Relaxed structures from a DFT study of these cases:
- a 2-atom Al cluster on Ti(0001)
- a single Al adatom on Ti(0001)
- a 3-atom Al cluster on Ti(0001)
- a 4-atom Al cluster on Ti(0001)
- a 5-atom Al cluster on Ti(0001)
- a 6-atom Al cluster on Ti(0001)

They can include metastable forms and reference structures, such as a clean host or a free molecule. Learned potentials proposed many of the starting structures, and made any amorphous part.

A slab (Al4Ti64, net moment 13.7 μB), relaxed in PBEsol with the first 32 atoms held:
68
Lattice="11.6044 0 0 5.8022 10.0497 0 0 0 25.1666" pbc="T T F"
Ti 0 0 1.982
Ti 2.901 0 1.982
Ti 5.802 0 1.982
Ti 8.703 0 1.982
Ti 1.45 2.512 1.982
Ti 4.352 2.512 1.982
Ti 7.253 2.512 1.982
Ti 10.154 2.512 1.982
Ti 2.901 5.025 1.982
Ti 5.802 5.025 1.982
Ti 8.703 5.025 1.982
Ti 11.604 5.025 1.982
Ti 4.352 7.537 1.982
Ti 7.253 7.537 1.982
Ti 10.154 7.537 1.982
Ti 13.055 7.537 1.982
Ti 2.901 1.675 4.273
Ti 5.802 1.675 4.273
Ti 8.703 1.675 4.273
Ti 11.604 1.675 4.273
Ti 4.352 4.187 4.273
Ti 7.253 4.187 4.273
Ti 10.154 4.187 4.273
Ti 13.055 4.187 4.273
Ti 5.802 6.7 4.273
Ti 8.703 6.7 4.273
Ti 11.604 6.7 4.273
Ti 14.506 6.7 4.273
Ti 7.253 9.212 4.273
Ti 10.154 9.212 4.273
Ti 13.055 9.212 4.273
Ti 15.956 9.212 4.273
Ti 8.669 5.093 6.528
Ti 13.113 7.613 6.533
Ti 10.131 2.397 6.617
Ti 7.317 2.485 6.633
Ti 2.907 4.936 6.584
Ti 11.681 4.994 6.56
Ti 7.22 7.507 6.647
Ti 10.054 7.559 6.58
Ti 4.481 7.653 6.617
Ti 11.636 0.109 6.682
Ti 12.991 2.511 6.666
Ti 4.417 2.583 6.711
Ti 5.669 5.14 6.683
Ti 11.595 9.907 6.741
Ti 8.791 10.037 6.703
Ti 8.618 0.02 6.763
Ti 10.081 4.186 8.608
Ti 11.619 6.746 8.582
Ti 14.595 6.696 8.607
Ti 7.18 4.189 8.685
Ti 5.839 1.618 8.793
Ti 2.903 1.696 8.795
Ti 7.222 9.23 8.793
Ti 15.986 9.276 8.837
Ti 13.122 4.222 8.861
Ti 8.641 6.66 8.857
Ti 8.682 1.792 8.959
Ti 11.585 1.834 8.952
Ti 4.285 4.219 8.978
Ti 5.797 6.756 8.955
Ti 10.15 9.036 9.001
Ti 13.063 9.014 9.004
Al 8.671 4.691 10.829
Al 13.148 6.319 10.766
Al 11.399 4.295 10.973
Al 10.363 6.783 10.973

A slab (Al4Ti64, net moment 13.2 μB), relaxed in PBEsol with the first 32 atoms held:
68
Lattice="11.6044 0 0 5.8022 10.0497 0 0 0 25.1666" pbc="T T F"
Ti 0 0 1.982
Ti 2.901 0 1.982
Ti 5.802 0 1.982
Ti 8.703 0 1.982
Ti 1.45 2.512 1.982
Ti 4.352 2.512 1.982
Ti 7.253 2.512 1.982
Ti 10.154 2.512 1.982
Ti 2.901 5.025 1.982
Ti 5.802 5.025 1.982
Ti 8.703 5.025 1.982
Ti 11.604 5.025 1.982
Ti 4.352 7.537 1.982
Ti 7.253 7.537 1.982
Ti 10.154 7.537 1.982
Ti 13.055 7.537 1.982
Ti 2.901 1.675 4.273
Ti 5.802 1.675 4.273
Ti 8.703 1.675 4.273
Ti 11.604 1.675 4.273
Ti 4.352 4.187 4.273
Ti 7.253 4.187 4.273
Ti 10.154 4.187 4.273
Ti 13.055 4.187 4.273
Ti 5.802 6.7 4.273
Ti 8.703 6.7 4.273
Ti 11.604 6.7 4.273
Ti 14.506 6.7 4.273
Ti 7.253 9.212 4.273
Ti 10.154 9.212 4.273
Ti 13.055 9.212 4.273
Ti 15.956 9.212 4.273
Ti 2.731 0.116 6.585
Ti 5.939 0.13 6.566
Ti 10.2 2.33 6.566
Ti 5.786 4.818 6.584
Ti 8.533 5.11 6.555
Ti 11.791 5.114 6.585
Ti 10.165 7.347 6.555
Ti 7.412 7.642 6.555
Ti 15.775 7.589 6.565
Ti 8.704 0 6.719
Ti 7.401 2.601 6.719
Ti 12.905 7.621 6.718
Ti 5.805 9.876 6.718
Ti 4.295 2.443 6.751
Ti 13.025 2.595 6.752
Ti 2.989 5.01 6.753
Ti 10.195 4.154 8.4
Ti 5.752 6.68 8.396
Ti 10.163 9.264 8.4
Ti 11.638 1.566 8.842
Ti 5.879 1.757 8.842
Ti 14.398 6.725 8.843
Ti 2.883 1.564 8.928
Ti 8.775 1.747 8.902
Ti 4.456 4.224 8.927
Ti 12.97 4.258 8.928
Ti 8.705 6.698 8.937
Ti 15.984 9.113 8.902
Ti 12.959 9.238 8.902
Ti 7.361 4.354 9.039
Ti 11.41 6.71 9.036
Ti 7.344 9.035 9.039
Al 9.924 4.697 10.792
Al 6.335 6.645 10.793
Al 9.831 8.76 10.793
Al 8.686 6.701 11.913

A slab (Al4Ti64, net moment 9.2 μB), relaxed in r2SCAN+rVV10 with the first 32 atoms held:
68
Lattice="11.712 0 0 5.856 10.1429 0 0 0 25.4" pbc="T T F"
Ti 0 0 2
Ti 2.928 0 2
Ti 5.856 0 2
Ti 8.784 0 2
Ti 1.464 2.535 2
Ti 4.392 2.535 2
Ti 7.32 2.535 2
Ti 10.248 2.535 2
Ti 2.928 5.072 2
Ti 5.856 5.072 2
Ti 8.784 5.072 2
Ti 11.712 5.072 2
Ti 4.392 7.607 2
Ti 7.32 7.607 2
Ti 10.248 7.607 2
Ti 13.176 7.607 2
Ti 2.928 1.691 4.313
Ti 5.856 1.691 4.313
Ti 8.784 1.691 4.313
Ti 11.712 1.691 4.313
Ti 4.392 4.226 4.313
Ti 7.32 4.226 4.313
Ti 10.248 4.226 4.313
Ti 13.176 4.226 4.313
Ti 5.856 6.762 4.313
Ti 8.784 6.762 4.313
Ti 11.712 6.762 4.313
Ti 14.64 6.762 4.313
Ti 7.32 9.297 4.313
Ti 10.248 9.297 4.313
Ti 13.176 9.297 4.313
Ti 16.104 9.297 4.313
Ti 11.617 0.004 6.631
Ti 1.526 2.464 6.647
Ti 7.228 2.554 6.633
Ti 10.301 2.641 6.661
Ti 2.98 5.158 6.746
Ti 7.338 7.481 6.721
Ti 14.683 10.042 6.749
Ti 5.918 0.006 6.798
Ti 3.006 0.106 6.755
Ti 8.815 4.983 6.838
Ti 5.818 5.065 6.801
Ti 11.603 5.097 6.769
Ti 13.14 7.603 6.811
Ti 4.458 7.672 6.839
Ti 10.199 7.665 6.806
Ti 4.303 2.591 6.853
Ti 8.773 1.722 8.683
Ti 11.735 1.672 8.747
Ti 7.324 9.263 8.717
Ti 13.168 4.217 8.766
Ti 5.825 1.722 8.966
Ti 7.285 4.136 8.96
Ti 8.818 6.691 9.003
Ti 11.684 6.744 9.003
Ti 5.881 6.762 9.032
Ti 14.653 6.852 8.984
Ti 10.232 9.348 9.018
Ti 4.324 4.249 9.091
Ti 13.234 9.387 9.069
Ti 2.775 1.712 9.205
Ti 16.233 9.41 9.159
Ti 10.288 4.058 9.261
Al 0.838 0.279 10.963
Al 7.651 2.185 10.984
Al 12.52 3.031 11.003
Al 10.202 1.635 11.05

A slab (Al4Ti64, net moment 9.8 μB), relaxed in RPBE with the first 32 atoms held:
68
Lattice="11.8676 0 0 5.9338 10.2777 0 0 0 25.7376" pbc="T T F"
Ti 0 0 2.027
Ti 2.967 0 2.027
Ti 5.934 0 2.027
Ti 8.9 0 2.027
Ti 1.483 2.569 2.027
Ti 4.451 2.569 2.027
Ti 7.418 2.569 2.027
Ti 10.384 2.569 2.027
Ti 2.967 5.139 2.027
Ti 5.934 5.139 2.027
Ti 8.9 5.139 2.027
Ti 11.867 5.139 2.027
Ti 4.451 7.708 2.027
Ti 7.418 7.708 2.027
Ti 10.384 7.708 2.027
Ti 13.351 7.708 2.027
Ti 2.967 1.713 4.37
Ti 5.934 1.713 4.37
Ti 8.9 1.713 4.37
Ti 11.867 1.713 4.37
Ti 4.451 4.282 4.37
Ti 7.418 4.282 4.37
Ti 10.384 4.282 4.37
Ti 13.351 4.282 4.37
Ti 5.934 6.852 4.37
Ti 8.9 6.852 4.37
Ti 11.867 6.852 4.37
Ti 14.835 6.852 4.37
Ti 7.418 9.421 4.37
Ti 10.384 9.421 4.37
Ti 13.351 9.421 4.37
Ti 16.318 9.421 4.37
Ti 1.544 2.485 6.7
Ti 7.306 2.6 6.696
Ti 10.432 2.666 6.721
Ti 17.702 10.271 6.696
Ti 5.99 0.009 6.85
Ti 3.057 0.098 6.816
Ti 3.038 5.226 6.79
Ti 11.747 5.163 6.826
Ti 7.439 7.575 6.779
Ti 14.872 10.163 6.807
Ti 4.35 2.64 6.9
Ti 8.916 5.035 6.869
Ti 5.898 5.133 6.867
Ti 13.311 7.703 6.868
Ti 4.529 7.769 6.87
Ti 10.352 7.76 6.862
Ti 8.864 1.743 8.776
Ti 11.879 1.697 8.846
Ti 13.367 4.27 8.82
Ti 7.419 9.388 8.799
Ti 5.902 1.741 9.025
Ti 7.394 4.188 9.043
Ti 8.943 6.768 9.041
Ti 14.865 6.952 9.031
Ti 11.856 6.816 9.084
Ti 5.96 6.878 9.099
Ti 10.366 9.463 9.085
Ti 13.389 9.49 9.119
Ti 4.379 4.317 9.157
Ti 16.432 9.526 9.214
Ti 2.789 1.718 9.255
Ti 10.437 4.139 9.272
Al 0.831 0.265 11.062
Al 7.709 2.199 11.1
Al 12.682 3.124 11.083
Al 10.324 1.694 11.159

A slab (Al5Ti64, net moment 10.7 μB), relaxed in PBEsol with the first 32 atoms held:
69
Lattice="11.6044 0 0 5.8022 10.0497 0 0 0 25.1666" pbc="T T F"
Ti 0 0 1.982
Ti 2.901 0 1.982
Ti 5.802 0 1.982
Ti 8.703 0 1.982
Ti 1.45 2.512 1.982
Ti 4.352 2.512 1.982
Ti 7.253 2.512 1.982
Ti 10.154 2.512 1.982
Ti 2.901 5.025 1.982
Ti 5.802 5.025 1.982
Ti 8.703 5.025 1.982
Ti 11.604 5.025 1.982
Ti 4.352 7.537 1.982
Ti 7.253 7.537 1.982
Ti 10.154 7.537 1.982
Ti 13.055 7.537 1.982
Ti 2.901 1.675 4.273
Ti 5.802 1.675 4.273
Ti 8.703 1.675 4.273
Ti 11.604 1.675 4.273
Ti 4.352 4.187 4.273
Ti 7.253 4.187 4.273
Ti 10.154 4.187 4.273
Ti 13.055 4.187 4.273
Ti 5.802 6.7 4.273
Ti 8.703 6.7 4.273
Ti 11.604 6.7 4.273
Ti 14.506 6.7 4.273
Ti 7.253 9.212 4.273
Ti 10.154 9.212 4.273
Ti 13.055 9.212 4.273
Ti 15.956 9.212 4.273
Ti 5.727 5.113 6.546
Ti 8.814 5.05 6.539
Ti 8.673 9.924 6.52
Ti 7.224 2.353 6.648
Ti 4.466 2.52 6.579
Ti 2.872 4.919 6.55
Ti 4.518 7.608 6.644
Ti 12.916 7.656 6.606
Ti 5.705 0.07 6.692
Ti 11.63 0.071 6.68
Ti 10.111 2.463 6.663
Ti 12.927 2.619 6.677
Ti 11.747 5.129 6.675
Ti 7.312 7.365 6.73
Ti 10.136 7.471 6.722
Ti 14.547 9.977 6.74
Ti 7.292 4.194 8.533
Ti 14.463 6.782 8.535
Ti 2.881 1.616 8.559
Ti 4.349 4.195 8.707
Ti 10.26 4.164 8.709
Ti 7.247 9.156 8.77
Ti 10.064 9.241 8.819
Ti 12.983 9.307 8.837
Ti 8.689 1.752 8.912
Ti 16.017 9.152 8.927
Ti 11.638 1.671 8.959
Ti 13.237 4.255 9.045
Ti 8.732 6.514 8.97
Ti 5.718 6.562 9.027
Ti 11.679 6.708 8.956
Ti 5.719 1.769 9.095
Al 2.666 0.375 10.829
Al 8.643 4.077 10.79
Al 3.541 5.7 10.778
Al 3.566 2.873 10.908
Al 5.956 4.184 10.878

A slab (Al5Ti64, net moment 10.5 μB), relaxed in PBEsol with the first 32 atoms held:
69
Lattice="11.6044 0 0 5.8022 10.0497 0 0 0 25.1666" pbc="T T F"
Ti 0 0 1.982
Ti 2.901 0 1.982
Ti 5.802 0 1.982
Ti 8.703 0 1.982
Ti 1.45 2.512 1.982
Ti 4.352 2.512 1.982
Ti 7.253 2.512 1.982
Ti 10.154 2.512 1.982
Ti 2.901 5.025 1.982
Ti 5.802 5.025 1.982
Ti 8.703 5.025 1.982
Ti 11.604 5.025 1.982
Ti 4.352 7.537 1.982
Ti 7.253 7.537 1.982
Ti 10.154 7.537 1.982
Ti 13.055 7.537 1.982
Ti 2.901 1.675 4.273
Ti 5.802 1.675 4.273
Ti 8.703 1.675 4.273
Ti 11.604 1.675 4.273
Ti 4.352 4.187 4.273
Ti 7.253 4.187 4.273
Ti 10.154 4.187 4.273
Ti 13.055 4.187 4.273
Ti 5.802 6.7 4.273
Ti 8.703 6.7 4.273
Ti 11.604 6.7 4.273
Ti 14.506 6.7 4.273
Ti 7.253 9.212 4.273
Ti 10.154 9.212 4.273
Ti 13.055 9.212 4.273
Ti 15.956 9.212 4.273
Ti 11.616 0.109 6.522
Ti 14.415 4.963 6.523
Ti 3.012 0.055 6.606
Ti 4.36 2.388 6.607
Ti 10.249 2.517 6.639
Ti 7.119 2.627 6.648
Ti 11.648 4.94 6.638
Ti 4.447 7.482 6.568
Ti 9.989 7.597 6.648
Ti 13.062 7.642 6.583
Ti 14.419 9.995 6.585
Ti 5.852 5.129 6.656
Ti 7.188 7.443 6.656
Ti 11.703 9.993 6.748
Ti 1.512 2.478 6.825
Ti 8.811 4.963 6.766
Ti 8.662 1.741 8.612
Ti 4.384 4.131 8.589
Ti 14.525 6.641 8.601
Ti 11.533 6.706 8.61
Ti 7.32 9.213 8.59
Ti 16.02 9.226 8.6
Ti 2.996 1.621 8.948
Ti 5.866 1.597 8.917
Ti 10.262 4.127 8.948
Ti 7.196 4.302 8.923
Ti 8.579 6.696 8.922
Ti 10.255 9.2 8.917
Ti 11.539 1.534 8.996
Ti 13.146 4.316 8.996
Ti 5.706 6.757 9.187
Ti 13.184 9.14 9.181
Al 9.343 0.581 10.801
Al 3.748 5.259 10.806
Al 12.874 6.695 10.802
Al 6.023 9.204 10.806
Al 15.239 7.954 10.984

A slab (Al5Ti64, net moment 12.6 μB), relaxed in PBEsol with the first 32 atoms held:
69
Lattice="11.6044 0 0 5.8022 10.0497 0 0 0 25.1666" pbc="T T F"
Ti 0 0 1.982
Ti 2.901 0 1.982
Ti 5.802 0 1.982
Ti 8.703 0 1.982
Ti 1.45 2.512 1.982
Ti 4.352 2.512 1.982
Ti 7.253 2.512 1.982
Ti 10.154 2.512 1.982
Ti 2.901 5.025 1.982
Ti 5.802 5.025 1.982
Ti 8.703 5.025 1.982
Ti 11.604 5.025 1.982
Ti 4.352 7.537 1.982
Ti 7.253 7.537 1.982
Ti 10.154 7.537 1.982
Ti 13.055 7.537 1.982
Ti 2.901 1.675 4.273
Ti 5.802 1.675 4.273
Ti 8.703 1.675 4.273
Ti 11.604 1.675 4.273
Ti 4.352 4.187 4.273
Ti 7.253 4.187 4.273
Ti 10.154 4.187 4.273
Ti 13.055 4.187 4.273
Ti 5.802 6.7 4.273
Ti 8.703 6.7 4.273
Ti 11.604 6.7 4.273
Ti 14.506 6.7 4.273
Ti 7.253 9.212 4.273
Ti 10.154 9.212 4.273
Ti 13.055 9.212 4.273
Ti 15.956 9.212 4.273
Ti 2.812 0.084 6.531
Ti 6.023 0.127 6.543
Ti 5.794 4.795 6.533
Ti 10.182 7.417 6.531
Ti 7.368 7.604 6.513
Ti 15.753 7.645 6.533
Ti 8.595 5.043 6.611
Ti 5.764 9.948 6.612
Ti 8.827 0.065 6.742
Ti 4.311 2.381 6.729
Ti 1.531 2.492 6.748
Ti 7.371 2.587 6.742
Ti 10.233 2.558 6.727
Ti 2.975 5.067 6.748
Ti 11.628 5.104 6.746
Ti 12.921 7.567 6.729
Ti 5.57 6.566 8.294
Ti 10.309 9.301 8.373
Ti 8.709 6.792 8.794
Ti 7.335 9.173 8.792
Ti 11.684 1.497 8.882
Ti 5.868 1.714 8.856
Ti 8.778 1.718 8.918
Ti 4.365 4.108 8.864
Ti 12.992 4.153 8.854
Ti 10.039 4.348 8.879
Ti 14.445 6.751 8.866
Ti 13.123 9.248 8.856
Ti 7.224 4.435 9.02
Ti 16.156 9.063 9.021
Ti 2.94 1.456 9.071
Ti 11.434 6.842 9.072
Al 6.374 7.03 10.627
Al 9.515 8.846 10.719
Al 9 5.817 11.141
Al 6.643 9.903 11.143
Al 7.92 7.915 12.505

A slab (Al5Ti64, net moment 10.6 μB), relaxed in r2SCAN+rVV10 with the first 32 atoms held:
69
Lattice="11.712 0 0 5.856 10.1429 0 0 0 25.4" pbc="T T F"
Ti 0 0 2
Ti 2.928 0 2
Ti 5.856 0 2
Ti 8.784 0 2
Ti 1.464 2.535 2
Ti 4.392 2.535 2
Ti 7.32 2.535 2
Ti 10.248 2.535 2
Ti 2.928 5.072 2
Ti 5.856 5.072 2
Ti 8.784 5.072 2
Ti 11.712 5.072 2
Ti 4.392 7.607 2
Ti 7.32 7.607 2
Ti 10.248 7.607 2
Ti 13.176 7.607 2
Ti 2.928 1.691 4.313
Ti 5.856 1.691 4.313
Ti 8.784 1.691 4.313
Ti 11.712 1.691 4.313
Ti 4.392 4.226 4.313
Ti 7.32 4.226 4.313
Ti 10.248 4.226 4.313
Ti 13.176 4.226 4.313
Ti 5.856 6.762 4.313
Ti 8.784 6.762 4.313
Ti 11.712 6.762 4.313
Ti 14.64 6.762 4.313
Ti 7.32 9.297 4.313
Ti 10.248 9.297 4.313
Ti 13.176 9.297 4.313
Ti 16.104 9.297 4.313
Ti 4.499 2.556 6.647
Ti 8.894 5.075 6.649
Ti 8.753 10.034 6.644
Ti 7.287 2.408 6.748
Ti 13.086 2.643 6.746
Ti 14.589 4.994 6.653
Ti 5.794 5.163 6.66
Ti 13.107 7.698 6.73
Ti 0.035 0.049 6.784
Ti 5.746 0.066 6.843
Ti 10.203 2.52 6.803
Ti 11.807 5.133 6.843
Ti 7.318 7.47 6.832
Ti 4.521 7.636 6.773
Ti 10.251 7.605 6.807
Ti 14.667 10.121 6.815
Ti 2.933 1.656 8.662
Ti 7.331 4.247 8.674
Ti 4.365 4.233 8.794
Ti 14.622 6.78 8.75
Ti 7.298 9.224 8.941
Ti 10.313 4.217 8.963
Ti 8.819 6.628 9.019
Ti 10.124 9.321 9.021
Ti 16.127 9.277 9.018
Ti 13.13 9.398 8.981
Ti 11.795 1.683 9.056
Ti 8.744 1.774 9.071
Ti 11.751 6.806 9.064
Ti 5.734 1.813 9.172
Ti 13.332 4.256 9.192
Ti 5.802 6.601 9.248
Al 2.53 0.502 10.975
Al 3.578 2.887 11.031
Al 8.508 4.523 10.989
Al 3.601 5.63 11.001
Al 5.923 4.21 11.051

A slab (Al5Ti64, net moment 11.5 μB), relaxed in RPBE with the first 32 atoms held:
69
Lattice="11.8676 0 0 5.9338 10.2777 0 0 0 25.7376" pbc="T T F"
Ti 0 0 2.027
Ti 2.967 0 2.027
Ti 5.934 0 2.027
Ti 8.9 0 2.027
Ti 1.483 2.569 2.027
Ti 4.451 2.569 2.027
Ti 7.418 2.569 2.027
Ti 10.384 2.569 2.027
Ti 2.967 5.139 2.027
Ti 5.934 5.139 2.027
Ti 8.9 5.139 2.027
Ti 11.867 5.139 2.027
Ti 4.451 7.708 2.027
Ti 7.418 7.708 2.027
Ti 10.384 7.708 2.027
Ti 13.351 7.708 2.027
Ti 2.967 1.713 4.37
Ti 5.934 1.713 4.37
Ti 8.9 1.713 4.37
Ti 11.867 1.713 4.37
Ti 4.451 4.282 4.37
Ti 7.418 4.282 4.37
Ti 10.384 4.282 4.37
Ti 13.351 4.282 4.37
Ti 5.934 6.852 4.37
Ti 8.9 6.852 4.37
Ti 11.867 6.852 4.37
Ti 14.835 6.852 4.37
Ti 7.418 9.421 4.37
Ti 10.384 9.421 4.37
Ti 13.351 9.421 4.37
Ti 16.318 9.421 4.37
Ti 4.552 2.577 6.728
Ti 2.922 5.05 6.706
Ti 5.868 5.234 6.717
Ti 9.005 5.168 6.706
Ti 8.869 10.159 6.693
Ti 0.04 0.052 6.844
Ti 7.384 2.438 6.809
Ti 10.335 2.546 6.844
Ti 13.25 2.675 6.823
Ti 4.58 7.756 6.812
Ti 13.244 7.808 6.786
Ti 5.838 0.069 6.858
Ti 11.98 5.221 6.875
Ti 7.44 7.575 6.905
Ti 10.381 7.672 6.879
Ti 14.87 10.257 6.887
Ti 2.955 1.66 8.774
Ti 7.441 4.302 8.765
Ti 14.806 6.879 8.79
Ti 4.438 4.286 8.894
Ti 10.437 4.279 8.982
Ti 7.423 9.387 9.019
Ti 10.293 9.454 9.04
Ti 13.294 9.521 9.032
Ti 11.908 1.716 9.118
Ti 8.866 1.805 9.136
Ti 8.927 6.698 9.14
Ti 16.356 9.382 9.092
Ti 13.522 4.335 9.234
Ti 5.842 6.706 9.247
Ti 11.93 6.876 9.16
Ti 5.829 1.819 9.26
Al 2.793 0.412 11.096
Al 6.039 4.276 11.148
Al 8.716 4.419 11.086
Al 3.619 5.754 11.062
Al 3.667 2.929 11.161

A slab (Al5Ti64, net moment 7.9 μB), relaxed in r2SCAN+rVV10 with the first 32 atoms held:
69
Lattice="11.712 0 0 5.856 10.1429 0 0 0 25.4" pbc="T T F"
Ti 0 0 2
Ti 2.928 0 2
Ti 5.856 0 2
Ti 8.784 0 2
Ti 1.464 2.535 2
Ti 4.392 2.535 2
Ti 7.32 2.535 2
Ti 10.248 2.535 2
Ti 2.928 5.072 2
Ti 5.856 5.072 2
Ti 8.784 5.072 2
Ti 11.712 5.072 2
Ti 4.392 7.607 2
Ti 7.32 7.607 2
Ti 10.248 7.607 2
Ti 13.176 7.607 2
Ti 2.928 1.691 4.313
Ti 5.856 1.691 4.313
Ti 8.784 1.691 4.313
Ti 11.712 1.691 4.313
Ti 4.392 4.226 4.313
Ti 7.32 4.226 4.313
Ti 10.248 4.226 4.313
Ti 13.176 4.226 4.313
Ti 5.856 6.762 4.313
Ti 8.784 6.762 4.313
Ti 11.712 6.762 4.313
Ti 14.64 6.762 4.313
Ti 7.32 9.297 4.313
Ti 10.248 9.297 4.313
Ti 13.176 9.297 4.313
Ti 16.104 9.297 4.313
Ti 2.815 0.09 6.612
Ti 6.029 0.1 6.641
Ti 10.27 7.465 6.612
Ti 7.453 7.684 6.555
Ti 5.863 4.888 6.672
Ti 15.949 7.706 6.673
Ti 4.34 2.425 6.846
Ti 1.514 2.526 6.833
Ti 10.3 2.566 6.827
Ti 2.997 5.111 6.792
Ti 8.683 5.079 6.777
Ti 11.727 5.119 6.835
Ti 13.055 7.617 6.845
Ti 5.813 10.051 6.777
Ti 8.857 0.02 6.862
Ti 7.373 2.588 6.862
Ti 5.784 6.72 8.479
Ti 10.323 9.342 8.463
Ti 8.716 6.878 8.896
Ti 7.386 9.179 8.897
Ti 5.867 1.685 9.029
Ti 8.831 1.718 9.041
Ti 4.374 4.186 9.002
Ti 13.179 4.227 8.983
Ti 14.597 6.766 9.002
Ti 13.178 9.31 9.028
Ti 11.758 1.571 9.054
Ti 10.167 4.327 9.056
Ti 2.94 1.454 9.183
Ti 7.292 4.387 9.187
Ti 11.514 6.894 9.182
Ti 16.23 9.194 9.188
Al 9.6 8.928 10.832
Al 6.513 7.145 10.86
Al 9.135 6.051 11.319
Al 6.876 9.966 11.317
Al 8.074 8.049 12.72

A slab (Al5Ti64, net moment 8.6 μB), relaxed in RPBE with the first 32 atoms held:
69
Lattice="11.8676 0 0 5.9338 10.2777 0 0 0 25.7376" pbc="T T F"
Ti 0 0 2.027
Ti 2.967 0 2.027
Ti 5.934 0 2.027
Ti 8.9 0 2.027
Ti 1.483 2.569 2.027
Ti 4.451 2.569 2.027
Ti 7.418 2.569 2.027
Ti 10.384 2.569 2.027
Ti 2.967 5.139 2.027
Ti 5.934 5.139 2.027
Ti 8.9 5.139 2.027
Ti 11.867 5.139 2.027
Ti 4.451 7.708 2.027
Ti 7.418 7.708 2.027
Ti 10.384 7.708 2.027
Ti 13.351 7.708 2.027
Ti 2.967 1.713 4.37
Ti 5.934 1.713 4.37
Ti 8.9 1.713 4.37
Ti 11.867 1.713 4.37
Ti 4.451 4.282 4.37
Ti 7.418 4.282 4.37
Ti 10.384 4.282 4.37
Ti 13.351 4.282 4.37
Ti 5.934 6.852 4.37
Ti 8.9 6.852 4.37
Ti 11.867 6.852 4.37
Ti 14.835 6.852 4.37
Ti 7.418 9.421 4.37
Ti 10.384 9.421 4.37
Ti 13.351 9.421 4.37
Ti 16.318 9.421 4.37
Ti 7.552 7.787 6.65
Ti 2.874 0.086 6.694
Ti 6.126 0.111 6.716
Ti 5.935 4.935 6.72
Ti 10.411 7.586 6.693
Ti 16.142 7.812 6.721
Ti 8.795 5.151 6.8
Ti 5.891 10.181 6.8
Ti 8.993 0.032 6.909
Ti 1.541 2.539 6.911
Ti 4.399 2.459 6.89
Ti 7.491 2.633 6.909
Ti 10.441 2.603 6.902
Ti 3.033 5.177 6.854
Ti 11.868 5.204 6.911
Ti 13.23 7.72 6.889
Ti 5.828 6.79 8.545
Ti 10.488 9.481 8.598
Ti 13.346 4.281 9.043
Ti 8.874 6.944 9.004
Ti 7.482 9.353 9.005
Ti 11.921 1.556 9.119
Ti 5.963 1.733 9.074
Ti 8.946 1.739 9.115
Ti 4.435 4.232 9.059
Ti 10.274 4.408 9.12
Ti 14.784 6.864 9.058
Ti 13.383 9.436 9.074
Ti 3.001 1.494 9.243
Ti 7.394 4.472 9.224
Ti 11.694 6.99 9.243
Ti 16.471 9.306 9.225
Al 6.555 7.217 10.946
Al 9.689 9.015 10.975
Al 9.13 5.99 11.426
Al 6.785 10.061 11.427
Al 8.125 8.123 12.842

A slab (Al6Ti64, net moment 11 μB), relaxed in PBEsol with the first 32 atoms held:
70
Lattice="11.6044 0 0 5.8022 10.0497 0 0 0 25.1666" pbc="T T F"
Ti 0 0 1.982
Ti 2.901 0 1.982
Ti 5.802 0 1.982
Ti 8.703 0 1.982
Ti 1.45 2.512 1.982
Ti 4.352 2.512 1.982
Ti 7.253 2.512 1.982
Ti 10.154 2.512 1.982
Ti 2.901 5.025 1.982
Ti 5.802 5.025 1.982
Ti 8.703 5.025 1.982
Ti 11.604 5.025 1.982
Ti 4.352 7.537 1.982
Ti 7.253 7.537 1.982
Ti 10.154 7.537 1.982
Ti 13.055 7.537 1.982
Ti 2.901 1.675 4.273
Ti 5.802 1.675 4.273
Ti 8.703 1.675 4.273
Ti 11.604 1.675 4.273
Ti 4.352 4.187 4.273
Ti 7.253 4.187 4.273
Ti 10.154 4.187 4.273
Ti 13.055 4.187 4.273
Ti 5.802 6.7 4.273
Ti 8.703 6.7 4.273
Ti 11.604 6.7 4.273
Ti 14.506 6.7 4.273
Ti 7.253 9.212 4.273
Ti 10.154 9.212 4.273
Ti 13.055 9.212 4.273
Ti 15.956 9.212 4.273
Ti 2.903 0 6.593
Ti 4.333 2.53 6.567
Ti 7.272 2.523 6.562
Ti 5.8 5.033 6.586
Ti 11.601 5.021 6.649
Ti 11.605 10.025 6.57
Ti 14.507 10.044 6.588
Ti 11.603 0.026 6.695
Ti 10.187 2.538 6.669
Ti 13.024 2.531 6.666
Ti 8.745 5.043 6.668
Ti 14.467 5.04 6.671
Ti 7.276 7.525 6.695
Ti 10.155 7.505 6.668
Ti 13.052 7.499 6.668
Ti 15.931 7.522 6.693
Ti 5.802 1.677 8.728
Ti 2.897 1.722 8.788
Ti 8.711 1.709 8.778
Ti 4.321 4.185 8.79
Ti 7.288 4.178 8.777
Ti 5.804 6.632 8.844
Ti 10.183 9.188 8.796
Ti 13.028 9.185 8.794
Ti 15.893 9.249 8.845
Ti 7.32 9.254 8.848
Ti 11.604 1.667 8.923
Ti 10.179 4.2 8.877
Ti 13.018 4.2 8.863
Ti 8.695 6.702 8.922
Ti 11.6 6.659 8.856
Ti 14.51 6.704 8.921
Al 3.114 0.141 10.964
Al 5.807 0.083 11.041
Al 8.502 0.137 10.96
Al 4.422 2.49 11.039
Al 7.202 2.486 11.034
Al 5.824 4.789 10.957
